Relaxed structures from a DFT study of the aqueous cleavage of the Ga-N bond of Ga(OH)2(H2O)-NHGa(OH)2(H2O) (a cluster model of GaN) by OH⁻; 3 further explicit waters, hydrolysis

They can include metastable forms and fragments. Learned potentials proposed many of the starting structures.

The reactants' complex (2 Ga, 16 H, 1 N and 10 O atoms, charge -1, singlet), relaxed in B3LYP-D4 in a continuum of water:
29
pbc="F F F"
O -0.633 1.762 0.784
Ga -1.1 0.019 1.269
O -0.794 -0.347 3.067
O -2.845 -0.261 0.69
N 0.169 -1.151 0.336
Ga 1.846 -0.328 -0.316
O 2.14 1.205 0.694
O 1.441 0.003 -2.111
O 3.299 -1.467 -0.219
O -0.587 1.877 -1.942
O 1.947 0.14 3.28
O -0.574 -1.75 -2.873
O -2.632 -0.01 -2.051
H -1.119 2.438 1.278
H -1.326 0.211 3.652
H -3.194 -1.112 0.995
H 0.978 -0.041 3.289
H -0.296 -1.588 -0.468
H 1.279 1.667 0.769
H 2.215 0.233 -2.646
H 3.641 -1.524 0.685
H 0.41 -1.922 0.968
H 0.169 1.263 -2.102
H 2.095 0.542 2.392
H -0.623 1.938 -0.954
H 0.192 -1.154 -2.704
H -1.351 -1.211 -2.601
H -1.97 0.722 -2.076
H -2.78 -0.154 -1.084

The products' complex (2 Ga, 16 H, 1 N and 10 O atoms, charge -1, singlet), relaxed in B3LYP-D4 in a continuum of water:
29
pbc="F F F"
O -3.807 0.333 -0.96
Ga -2.162 0.496 -0.121
O -0.814 1.179 -1.181
O -2.369 1.602 1.359
N -1.578 -1.293 0.533
Ga 2.154 -0.661 0.082
O 1.128 -0.757 -1.496
O 1.022 -0.755 1.544
O 3.061 0.978 0.152
O 0.136 1.808 2.432
O 3.285 -2.135 0.009
O -0.62 -2.761 -1.855
O 1.051 2.825 -0.005
H -3.736 -0.167 -1.787
H -0.136 0.487 -1.37
H -0.813 1.715 2.165
H -3.122 1.341 1.909
H -1.459 -1.954 -0.251
H 1.674 -0.617 -2.283
H 0.778 0.134 1.883
H 3.739 1.039 -0.538
H -2.234 -1.7 1.205
H 0.526 2.283 1.661
H -0.643 -1.197 0.99
H 3.858 -2.177 0.789
H -1.152 -2.523 -2.629
H 0.059 -2.036 -1.778
H 1.834 2.217 -0.009
H 0.339 2.296 -0.447
